Relaxed crystal structures

AuInSe2 (C2/m), relaxed in r2SCAN+rVV10:
{"group": "C2/m", "cell": {"a": 7.142, "b": 3.95, "c": 7.691, "beta": 99.72}, "sites": [["In", "2a", 0, 0, 0], ["Au", "2d", 0, 0.5, 0.5], ["Se", "4i", 0.3685, 0, 0.1916]]}
